Relaxed surfaces of Ca5Ga6O14 (Cmc21)

Miller indices refer to the conventional cell with roughly a = 11.4 Å, b = 11.2 Å, c = 10.5 Å. A slab's termination, or an adsorbate's site, needn't be the most stable one. Unless it was free, the lattice is the bulk crystal's, which may come from another functional.

A (110) slab (10 Ca, 12 Ga and 28 O atoms), relaxed in RPBE with the first 20 atoms held:
50
Lattice="8.238 0 0 0 10.7209 0 0 0 23.3978" pbc="T T F"
O 6.429 6.65 10.021
Ga 6.451 8.504 10.043
Ca 4.334 5.749 10.299
Ga 2.671 2.786 10.478
O 7.162 1.758 10.768
O 4.037 1.644 11.156
Ca 7.857 5.265 11.477
O 2.392 9.662 11.601
Ga 5.696 2.46 11.68
O 1.891 3.932 11.704
Ga 2.216 7.821 11.718
O 6.02 9.293 11.694
O 5.519 4.301 11.797
Ca 0.054 10.626 11.921
O 3.874 7.005 12.242
O 0.75 7.118 12.63
Ga 5.24 8.146 12.92
Ca 3.577 0.388 13.098
O 1.482 1.29 13.377
Ga 1.46 3.144 13.355
O 0.368 6.838 7.566
O 4.306 6.366 7.694
Ca 6.714 5.818 7.941
O 2.432 9.153 7.942
Ga 3.92 8.083 8.022
Ca 1.995 5.266 8.112
Ga 1.007 8.137 8.712
O 8.084 4.096 8.774
O 5.08 9.194 8.911
O 3.347 3.955 9.223
Ga 8.236 2.466 9.496
O 1.537 1.489 9.648
O 8.15 9.22 9.746
Ca 3.253 10.557 9.696
O 2.137 7.032 9.931
O 5.774 1.672 13.467
O 7.999 3.86 13.651
Ca 4.658 5.196 13.701
O 6.374 6.849 13.75
Ga 7.913 7.827 13.902
O 4.564 9.316 14.174
O 2.831 3.833 14.487
O 8.065 9.457 14.624
Ga 6.904 2.777 14.686
Ca 5.916 10.626 15.285
Ga 3.992 2.722 15.376
Ca 1.197 0.458 15.456
O 5.479 3.793 15.456
O 3.605 1.005 15.704
O 7.543 1.477 15.831

A (110) slab with OH added as an adsorbate (10 Ca, 12 Ga, 1 H and 29 O atoms, net moment 1 μB), relaxed in RPBE with the first 30 atoms held:
52
Lattice="8.238 0 0 0 10.7209 0 0 0 23.3978" pbc="T T F"
O 0.368 6.838 6.316
O 4.306 6.366 6.444
Ca 6.714 5.818 6.691
O 2.432 9.153 6.692
Ga 3.92 8.083 6.772
Ca 1.995 5.266 6.862
O 8.084 4.096 7.524
Ga 1.007 8.137 7.462
O 5.08 9.194 7.661
O 3.347 3.955 7.973
Ga 8.236 2.466 8.246
O 1.537 1.489 8.398
Ca 3.253 10.557 8.446
O 8.15 9.22 8.496
O 2.137 7.032 8.681
O 6.429 6.65 8.771
Ga 6.451 8.504 8.793
Ca 4.334 5.749 9.049
Ga 2.671 2.786 9.228
O 7.162 1.758 9.518
O 4.037 1.644 9.906
Ca 7.857 5.265 10.227
Ga 5.696 2.46 10.43
O 6.02 9.293 10.444
O 2.392 9.662 10.351
O 1.891 3.932 10.454
O 5.519 4.301 10.547
Ga 2.216 7.821 10.468
Ca 0.054 10.626 10.671
O 3.874 7.005 10.992
O 0.708 7.117 11.304
Ga 5.19 8.199 11.708
Ca 3.564 0.365 11.785
O 1.473 1.309 12.104
Ga 1.491 3.189 12.14
O 5.795 1.657 12.2
O 8.01 3.867 12.434
Ca 4.753 5.248 12.502
O 6.353 6.957 12.533
Ga 8.041 7.797 12.822
O 7.855 9.686 12.841
O 4.43 9.328 12.945
O 2.859 3.888 13.248
Ga 6.918 2.75 13.429
Ca 5.958 10.611 13.904
Ca 1.193 0.246 14.086
Ga 3.97 2.709 14.114
O 5.496 3.735 14.214
O 3.575 0.987 14.37
O 0.683 7.696 14.471
O 7.569 1.416 14.562
H 1.017 6.81 14.684

A (110) slab (10 Ca, 12 Ga and 28 O atoms), relaxed in RPBE with the first 30 atoms held:
50
Lattice="8.238 0 0 0 10.7209 0 0 0 23.3978" pbc="T T F"
O 0.368 6.838 6.316
O 4.306 6.366 6.444
Ca 6.714 5.818 6.691
O 2.432 9.153 6.692
Ga 3.92 8.083 6.772
Ca 1.995 5.266 6.862
O 8.084 4.096 7.524
Ga 1.007 8.137 7.462
O 5.08 9.194 7.661
O 3.347 3.955 7.973
Ga 8.236 2.466 8.246
O 1.537 1.489 8.398
Ca 3.253 10.557 8.446
O 8.15 9.22 8.496
O 2.137 7.032 8.681
O 6.429 6.65 8.771
Ga 6.451 8.504 8.793
Ca 4.334 5.749 9.049
Ga 2.671 2.786 9.228
O 7.162 1.758 9.518
O 4.037 1.644 9.906
Ca 7.857 5.265 10.227
Ga 5.696 2.46 10.43
O 6.02 9.293 10.444
O 2.392 9.662 10.351
O 1.891 3.932 10.454
O 5.519 4.301 10.547
Ga 2.216 7.821 10.468
Ca 0.054 10.626 10.671
O 3.874 7.005 10.992
O 0.733 7.083 11.353
Ga 5.073 8.282 11.714
Ca 3.546 0.394 11.806
O 1.427 1.319 12.108
Ga 1.454 3.208 12.125
O 5.781 1.679 12.215
O 7.985 3.91 12.419
Ca 4.694 5.235 12.455
O 6.265 6.985 12.536
Ga 7.843 7.885 12.536
O 4.422 9.405 12.98
O 2.821 3.899 13.248
O 8.036 9.54 13.205
Ga 6.899 2.799 13.436
Ca 5.897 10.694 14.008
Ga 3.964 2.778 14.144
Ca 1.181 0.477 14.17
O 5.474 3.818 14.203
O 3.573 1.066 14.47
O 7.529 1.5 14.59
